Relaxed structures: amorphous Ti73Ge21Hf6 oxide

A learned potential made each cell by melting and quenching, and DFT then relaxed it at 0 K.

A cell of the glass, with its volume free (Ge7Hf2O66Ti24), relaxed in r2SCAN+rVV10:
99
Lattice="10.6207 0 0 0 10.6207 0 0 0 10.6207" pbc="T T T"
O 2.432 1.845 0.079
Hf 8.797 2.326 0.32
O 9.219 6.289 0.287
Ti 1.205 3.301 0.587
O 5.682 8.575 0.593
O 1.01 8.054 0.861
Ti 7.631 9.38 0.963
O 8.911 0.41 1.149
Ti 3.993 2.535 1.232
O 3.808 6.45 1.264
Ti 5.731 6.723 1.348
O 6.981 2.103 1.523
O 8.443 4.131 1.515
O 0.764 5.013 1.533
Ge 2.609 7.745 1.536
O 9.351 8.766 1.539
O 10.507 2.548 1.647
O 4.366 0.804 1.751
O 2.724 3.685 1.821
O 7.349 7.629 1.942
O 3.363 9.191 2.073
O 1.182 0.097 2.491
O 6.829 10.062 2.538
Ti 9.928 4.395 2.623
Ti 10.062 10.345 2.559
Ti 5.938 1.04 2.726
O 6.096 5.446 2.712
O 5.027 2.922 2.912
Ti 2.14 5.212 2.905
Hf 7.039 3.659 2.974
O 1.992 6.951 3.056
Ti 8.878 7.668 3.078
Ti 2.855 10.531 3.21
O 9.367 5.981 3.315
O 5.12 7.615 3.574
O 2.843 1.726 3.833
O 10.193 8.815 3.816
O 8.906 3.449 3.93
O 0.883 4.324 4.007
O 9.232 0.401 4.077
O 3.64 4.901 4.097
Ti 6.067 9.04 4.134
O 4.987 0.119 4.184
O 7.018 1.848 4.156
Ti 5.144 5.936 4.394
O 7.822 8.441 4.484
Ti 3.82 2.949 4.592
O 2.552 9.634 4.79
O 6.277 4.455 4.931
Ti 8.66 1.943 5.088
Ti 9.341 9.409 5.557
O 10.524 2.257 5.702
Ge 0.954 3.672 5.687
O 5.077 2.287 5.875
O 2.634 3.303 5.919
O 5.816 9.274 5.9
O 5.162 6.565 6.083
O 9.88 7.661 6.181
Ti 5.14 0.295 6.253
O 0.32 10.169 6.251
O 8.796 0.55 6.504
Ge 6.278 3.506 6.459
Ti 2.07 9.658 6.521
O 7.886 2.939 6.56
O 0.712 4.986 6.8
O 3.554 0.065 7.086
O 8.13 8.999 7.24
O 2.283 8.015 7.267
Ti 10.515 1.175 7.548
O 6.293 0.704 7.609
Ti 9.024 7.37 7.697
O 5.519 4.446 7.753
Ge 5.535 6.529 7.792
O 0.667 2.704 7.991
O 3.657 2.442 8.249
O 7.273 6.419 8.158
Ti 7.824 10.586 8.197
O 1.404 0.204 8.315
O 5.248 8.238 8.314
O 9.466 5.57 8.451
Ti 0.481 4.539 8.575
O 3.892 5.998 8.553
Ge 2.602 7.212 8.759
Ti 2.924 0.992 9.023
O 9.209 1.126 8.962
Ti 3.96 4.004 9.031
O 9.842 8.309 9.087
O 1.124 6.43 9.318
O 2.172 4.231 9.572
O 4.35 0.078 9.676
O 7.744 3.566 9.679
Ti 8.007 5.301 9.77
Ge 4.795 9.031 9.797
O 7.333 9.918 9.849
O 3.139 8.299 10.043
O 10.334 3.581 10.071
Ge 10.506 7.325 10.383
O 4.792 3.473 10.534
O 6.352 5.898 10.541

A cell of the glass, with its volume free (Ge7Hf2O66Ti24), relaxed in r2SCAN+rVV10:
99
Lattice="10.5118 0 0 0 10.5118 0 0 0 10.5118" pbc="T T T"
O 6.876 7.873 0.008
O 8.263 5.557 0.144
O 1.405 8.977 0.07
Ti 4.388 2.075 0.445
O 10.306 2.802 0.357
Ti 3.08 9.75 0.429
O 10.194 0.384 0.688
O 2.47 1.051 0.679
O 4.817 0.146 0.773
Ti 1.299 7.175 0.798
O 7.462 3.41 1.106
O 9.085 8.319 1.243
O 3.839 3.534 1.401
Hf 9.322 4.299 1.381
O 5.508 6.026 1.501
O 7.419 0.042 1.64
Ge 6.702 7.336 1.647
Hf 0.936 1.657 1.832
O 10.414 5.995 1.781
O 3.34 8.603 1.798
Ti 9.081 9.945 1.933
O 2.333 5.881 1.988
Ge 5.81 0.058 2.298
O 5.458 1.893 2.318
Ti 4.171 5.369 2.486
O 5.86 8.638 2.538
O 0.526 3.527 2.586
O 0.756 8.155 2.665
O 7.868 6.696 2.783
O 0.201 0.202 3.048
Ti 7.197 3.091 2.988
O 8.479 4.272 3.207
Ge 1.304 5.005 3.158
Ti 9.6 7.203 3.182
O 2.558 1.558 3.297
O 8.499 1.69 3.293
Ti 3.943 2.79 3.38
Ti 4.177 8.491 3.515
O 5.406 4.208 3.585
O 8.773 9.01 3.629
O 2.837 4.273 3.771
O 4.094 6.664 3.766
O 4.94 10.338 3.919
Ge 0.995 9.433 3.979
O 0.192 5.872 4.221
O 2.722 9.461 4.224
O 6.861 2.639 4.83
O 4.338 2.194 5.018
Ti 3.053 0.796 5.102
Ti 8.373 1.514 5.11
O 0.113 8.456 5.131
O 7.254 10.429 5.064
O 1.267 0.368 5.381
O 4.767 8.263 5.408
O 8.884 7.04 5.488
Ti 8.694 9.061 5.484
O 9.928 2.597 5.705
Ti 5.821 4.007 5.68
O 5.862 5.947 5.709
O 2.173 6.489 5.687
Ti 5.808 9.682 5.941
Ti 3.975 6.453 5.98
O 9.466 0.118 6.131
Ti 0.446 6.669 6.105
O 3.967 4.518 6.222
O 7.641 4.535 6.305
Ti 7.491 6.436 6.534
O 7.099 8.444 6.459
O 3.93 10.366 6.51
O 2.348 2.108 6.638
Ti 0.446 1.3 6.796
O 7.888 1.992 6.958
O 10.238 5.171 6.972
Ti 9.186 3.718 7.133
O 5.42 2.944 7.302
Ge 3.591 3.141 7.492
O 0.771 7.834 7.516
O 3.999 6.861 7.72
O 5.983 0.169 7.835
Ge 4.238 0.155 8.227
O 10.322 2.583 8.169
O 7.88 6.544 8.259
O 0.493 0.23 8.426
Ti 6.882 1.888 8.381
O 7.832 3.678 8.749
O 2.939 4.247 8.713
O 3.691 1.696 8.876
Ti 0.346 8.782 8.936
O 9.077 8.898 8.91
Ge 3.735 5.79 9.091
O 3.638 9.391 9.208
O 8.167 1.104 9.471
O 5.382 5.312 9.483
Ti 9.884 1.391 9.622
Ti 8.507 7.379 9.808
O 5.782 2.625 9.979
O 10.498 7.071 9.963
Ti 6.842 4.4 10.069
O 2.691 6.642 10.182

A cell of the glass, with its volume free (Ge7Hf2O66Ti24), relaxed in r2SCAN+rVV10:
99
Lattice="10.5387 0 0 0 10.5387 0 0 0 10.5387" pbc="T T T"
O 8.089 4.482 0.221
Ti 3.265 6.296 0.313
O 0.352 3.199 0.364
O 0.44 9.599 0.355
O 3.788 8.044 0.595
O 6.459 9.22 0.758
Ti 3.329 1.139 0.969
Ge 5.783 3.188 1
O 7.064 1.945 1.085
Hf 9.07 3.173 1.308
O 4.21 2.577 1.544
O 1.511 6.529 1.455
O 8.507 7.042 1.456
Ti 1.153 4.551 1.575
Ti 5.048 8.73 1.675
O 1.698 1.04 1.796
O 9.459 1.206 1.759
O 3.982 5.566 1.774
Ti 0.261 10.414 1.903
O 10.05 4.632 2.244
O 4.056 10.274 2.169
O 6.103 4.347 2.294
O 5.915 7.277 2.524
O 8.881 9.52 2.59
Ti 7.778 8.093 2.69
Hf 7.742 0.724 2.842
O 2.091 3.767 2.876
Ge 1.545 7.496 2.952
O 1.057 9.139 2.977
O 8.216 2.917 3.244
O 6.368 9.737 3.236
Ti 4.964 5.9 3.327
O 3.258 7.466 3.506
O 5.956 1.708 3.651
Ti 4.702 0.378 3.789
O 0.513 6.567 4.019
O 3.205 1.341 4.097
Ge 1.924 2.526 4.099
Ti 6.271 3.574 4.084
O 0.224 2.124 4.152
O 8.228 7.281 4.308
O 6.65 5.441 4.355
O 4.55 4.132 4.592
O 8.573 0.711 4.706
Ti 9.207 2.829 4.821
O 4.942 6.913 5.038
Ti 9.762 6.625 5.239
Ge 3.631 8.111 5.242
O 4.476 9.681 5.153
O 9.721 4.505 5.424
O 7.305 3.193 5.503
O 1.943 8.479 5.503
O 9.804 8.688 5.632
O 2.186 3.244 5.679
Ti 6.753 6.658 5.821
Ti 8.207 9.931 5.979
O 6.887 8.538 6.191
O 0.929 0.612 6.333
Ge 0.739 9.392 6.349
O 6.625 0.527 6.39
Ti 3.645 3.964 6.353
O 3.032 5.683 6.583
O 8.272 6.065 6.658
O 9.056 2.432 6.827
O 0.222 6.401 6.845
O 5.224 2.9 7.061
O 4.082 8.225 7.102
Ti 5.347 9.81 7.051
Ti 6.941 2.324 7.183
O 5.605 5.733 7.268
Ti 9.329 4.553 7.406
O 9.112 10.448 7.437
Ge 10.429 1.49 7.509
O 4.144 0.552 7.625
O 0.451 3.267 7.92
Ti 3.759 6.616 7.915
O 0.7 8.881 8.034
O 7.601 4.043 8.113
O 3.176 3.423 8.17
Ti 0.44 7.004 8.526
O 6.095 9.376 8.617
Ti 4.405 1.943 8.719
O 6.543 1.548 8.78
Ge 6.205 5.094 8.871
O 9.905 5.407 9.011
O 2.23 6.84 9.029
O 0.226 0.967 9.122
Ti 1.611 3.205 9.419
Ti 9.944 9.769 9.411
O 4.563 5.962 9.486
O 7.083 6.507 9.468
O 9.614 7.787 9.546
O 2.702 1.775 9.835
O 5.503 3.673 9.847
Ti 6.582 10.523 9.91
O 8.396 10.376 10.041
O 4.798 0.712 10.29
O 2.237 4.632 10.43
Ti 8.588 6.228 10.36

A cell of the glass, with its volume free (Ge7Hf2O68Ti25), relaxed in r2SCAN+rVV10:
102
Lattice="10.696 0 0 0 10.696 0 0 0 10.696" pbc="T T T"
O 7.626 3.662 0.1
Ti 9.019 0.017 0.174
O 3.347 1.435 0.2
O 7.826 9.058 0.308
O 10.539 0.895 0.534
O 7.489 1.064 0.474
Ge 0.594 2.451 0.633
Ti 5.95 8.961 0.581
O 1.651 8.328 0.667
O 1.074 5.716 0.805
O 10.146 3.661 1.236
O 4.793 7.599 1.443
Ti 4.322 0.684 1.535
O 5.512 4.914 1.486
O 5.508 1.971 1.879
O 1.72 2.468 1.924
Ti 7.396 4.19 1.912
Ti 10.477 5.271 2.013
O 10.115 7.296 2.229
O 5.867 10.147 2.178
Ge 0.936 8.234 2.275
O 8.747 10.692 2.314
Ti 7.031 0.927 2.455
O 8.608 5.421 2.536
O 7.941 2.7 2.725
O 2.936 4.498 2.78
O 0.629 9.868 2.818
O 3.232 0.712 3.057
Ge 4.732 4.469 3.107
O 6.891 7.657 3.057
Ti 5.066 7.681 3.245
O 1.948 7.292 3.331
Ti 2.4 2.623 3.562
Ti 8.54 7.205 3.553
Ge 9.798 10.225 3.643
O 6.451 4.344 3.704
O 0.464 5.063 3.742
O 4.036 9.003 3.795
O 4.411 6.084 3.955
O 4.323 2.958 4.072
Ti 2.347 5.731 4.206
O 6.979 1.107 4.289
O 0.563 2.464 4.334
O 9.162 8.753 4.272
Ti 7.169 2.875 4.698
Ti 3.342 10.386 4.749
O 9.862 0.502 5.108
O 2.384 3.999 5.233
O 8.349 6.581 5.24
O 2.595 1.525 5.27
O 8.785 3.494 5.258
Ti 10.526 3.986 5.289
O 1.455 10.109 5.374
O 4.867 0.357 5.512
Ti 0.764 1.175 5.781
O 2.558 6.418 5.913
O 6.374 8.576 5.855
Ti 3.807 2.916 6.068
O 5.821 3.038 6.147
O 3.261 9.063 6.314
Ge 6.213 10.28 6.32
O 10.55 5.468 6.367
Ti 7.428 7.205 6.647
O 7.68 0.37 6.722
O 6.377 5.747 6.719
O 0.38 2.86 6.895
O 10.456 8.467 7.004
Ti 1.486 9.337 7.148
O 4.021 4.45 7.334
O 0.509 0.224 7.513
O 3.382 1.966 7.573
Ti 5.944 4.291 7.623
Ti 3.066 6.045 7.565
Ti 10.68 6.704 7.697
Hf 9.213 10.237 7.715
Ge 4.132 8.877 7.834
O 4.487 7.206 7.86
O 7.92 8.663 8.027
O 5.375 10.118 7.961
O 8.629 6.397 8.079
O 1.776 7.556 8.138
O 7.571 3.533 8.206
O 1.434 5.213 8.375
Ge 0.603 3.647 8.473
O 2.833 9.834 8.65
Hf 3.975 0.887 9.137
O 8.744 0.986 9.096
O 5.678 1.963 9.129
O 9.839 4.233 9.209
Ti 8.206 4.962 9.424
O 5.962 5.116 9.362
Ti 7.352 2.164 9.611
O 10.464 7.074 9.566
O 9.752 9.47 9.599
O 1.316 2.668 9.721
Ti 8.622 7.87 9.656
O 3.361 6.221 10.014
O 5.947 7.651 9.973
Ti 1.57 6.902 10.251
Ti 5.067 6.162 10.604
O 4.852 10.194 10.583
O 8.196 6.315 10.651

A cell of the glass, with its volume free (Ge7Hf2O66Ti24), relaxed in r2SCAN+rVV10:
99
Lattice="10.4231 0 0 0 10.4231 0 0 0 10.4231" pbc="T T T"
Ti 7.296 8.003 0.032
O 4.133 8.966 0.091
O 2.708 4.004 0.308
Ge 5.942 5.209 0.325
O 5.705 6.983 0.394
O 8.983 7.407 0.392
O 7.649 4.809 0.509
O 10.376 4.973 0.733
Ti 0.303 9.781 0.692
O 6.725 0.747 0.778
Ti 2.301 1.908 0.848
O 8.9 2.378 1.085
O 3.632 0.844 1.405
O 1.067 0.725 1.496
O 3.161 6.568 1.538
O 5.041 4.516 1.635
O 0.549 8.058 1.64
Ge 8.166 0.892 1.744
Ti 4.267 8.125 1.745
O 9.19 9.857 1.802
Ti 3.243 4.718 1.858
O 7.283 8.223 1.992
Ti 8.905 4.271 2.225
Ti 9.206 7.78 2.487
O 2.524 2.963 2.575
O 2.85 8.777 2.628
O 8.994 6.027 2.683
O 5.305 9.598 2.746
O 5.407 2.104 2.779
Ge 4.424 0.685 2.931
Ti 1.757 7.297 2.897
O 1.751 5.301 3.061
O 7.436 3.927 3.18
O 5.189 7.142 3.217
O 10.126 3.529 3.353
O 7.949 1.06 3.458
Ti 1.421 3.653 3.847
Ti 6.535 8.4 3.768
Ge 6.005 3.273 3.888
O 0.306 7.623 4.005
O 8.381 8.316 4.169
O 3.416 0.918 4.328
O 4.894 4.582 4.284
O 2.943 7.043 4.572
Ti 4.709 6.269 4.859
O 6.473 9.819 5.066
Ti 7.713 0.809 5.213
O 0.905 1.879 5.163
O 6.29 2.281 5.307
O 2.538 4.11 5.3
O 6.339 6.983 5.361
Ge 2.205 0.69 5.526
O 1.566 9.453 5.571
Hf 9.805 8.232 5.703
O 4.371 8.831 5.817
O 9.225 10.305 5.866
O 8.507 2.516 5.974
Ge 2.75 8.138 6.021
O 9.008 6.487 6.264
Ge 10.184 2.567 6.415
O 0.254 4.241 6.416
O 1.368 6.985 6.597
Ti 1.935 4.986 6.682
O 3.876 5.945 6.712
Ti 5.869 9.272 6.924
O 7.008 4.714 7.005
Ti 7.414 6.601 6.971
O 7.728 8.548 6.984
O 2.836 1.091 7.076
Ti 6.825 2.981 7.094
O 7.003 0.563 7.217
O 4.976 2.934 7.265
O 10.221 8.686 7.76
O 10.113 1.548 7.851
O 5.562 7.625 7.9
O 2.908 8.432 7.875
Hf 8.829 10.143 7.981
O 2.307 3.808 8.102
Ti 3.593 2.384 8.208
O 4.92 10.248 8.335
Ti 4.274 6.426 8.441
Ti 1.213 7.645 8.549
O 7.559 2.252 8.88
O 0.18 6.14 8.893
O 7.683 6.612 8.932
O 9.521 4.026 8.966
O 5.143 4.997 9.198
O 2.528 6.26 9.15
Ti 3.281 9.807 9.206
Ti 6.228 0.983 9.446
O 7.369 9.467 9.403
O 2.662 1.109 9.55
O 4.913 2.127 9.635
Ti 9.49 2.309 9.636
O 9.657 0.29 9.836
Ti 1.103 4.563 9.787
Ti 9.001 5.691 9.803
O 1.489 9.017 9.798
O 0.787 2.698 10.174

A cell of the glass, with its volume free (Ge7Hf2O66Ti24), relaxed in r2SCAN+rVV10:
99
Lattice="10.4913 0 0 0 10.4913 0 0 0 10.4913" pbc="T T T"
Ti 8.049 2.123 0.106
O 1.165 0.154 0.257
O 8.838 7.516 0.738
Ti 3.024 3.819 0.923
Ti 5.479 5.844 0.998
O 6.594 2.092 1.194
O 9.391 2.485 1.241
O 7.48 5.597 1.295
O 4.93 7.592 1.306
O 3.428 9.694 1.316
O 1.468 7.329 1.405
O 3.299 5.414 1.669
O 7.169 9.145 1.825
O 3.96 2.697 2.026
O 1.392 3.832 2
Ti 1.202 9.989 2.034
Ge 8.692 6.547 2.235
Ge 0.161 2.629 2.451
O 10.065 5.568 2.547
O 10.016 9.464 2.538
O 1.091 1.177 2.721
Ti 5.518 2.092 2.655
O 5.542 5.03 2.68
Hf 1.549 5.887 2.843
Hf 4.382 8.915 2.922
O 5.293 0.298 3.143
Ti 8.256 9.534 3.158
O 8.197 0.882 3.255
O 2.364 9.296 3.372
O 3.288 6.984 3.626
O 8.484 7.508 3.726
Ge 4.747 5.994 3.88
O 5.719 7.454 3.865
O 6.645 2.978 3.951
O 9.909 3.029 4.023
O 0.893 7.327 4.316
Ti 8.303 2.051 4.588
O 6.904 9.476 4.661
O 4.308 1.816 4.824
O 1.841 4.741 4.766
O 4.187 9.248 5.002
Ti 2.39 8.338 5.051
Ti 5.399 0.224 5.167
O 4.544 4.899 5.258
O 7.004 5.727 5.258
O 9.768 5.289 5.422
Ti 9.883 7.046 5.386
Ti 6.926 7.716 5.389
Ti 6.439 4.106 5.508
O 1.366 2.115 5.703
Ti 0.497 3.972 5.676
O 9.377 0.968 5.765
O 1.36 9.661 5.794
O 6.903 1.192 5.865
O 8.093 3.416 5.995
O 8.533 8.128 6.122
Ti 3.174 1.787 6.238
O 2.952 7.047 6.269
Ti 0.547 0.529 6.528
Ti 3.161 5.327 6.607
O 4.404 0.448 6.871
O 5.898 7.507 6.907
O 0.217 7.304 7.006
Ti 8.116 0.49 7.23
O 3.627 3.203 7.185
O 1.525 4.735 7.295
O 6.184 4.056 7.467
O 10 3.638 7.574
O 1.855 0.937 7.777
O 6.79 9.956 7.777
O 9.848 10.04 7.774
Ti 8.185 3.738 7.915
O 7.972 5.663 7.999
Ti 6.097 6.094 7.975
O 4.289 5.432 8.062
Ge 10.011 8.31 8.245
O 8.209 1.836 8.42
Ti 5.248 0.225 8.529
Ti 4.646 3.464 8.829
Ge 0.678 4.299 8.883
O 5.637 1.911 8.985
O 8.448 7.976 9.001
O 3.614 10.349 9.352
O 0.763 8.177 9.457
Ti 1.975 1.22 9.584
O 10.024 5.489 9.628
O 0.816 2.711 9.669
O 3.368 7.509 9.652
O 3.29 2.621 9.843
O 7.916 3.872 9.802
O 6.338 6.497 9.756
O 1.98 5.176 9.903
Ti 8.326 6.035 9.925
O 5.785 9.329 9.942
Ge 1.774 6.959 10.21
O 8.261 0.171 10.372
O 4.857 4.413 10.43
Ge 4.109 8.886 10.424
Ti 7.625 9.052 10.488
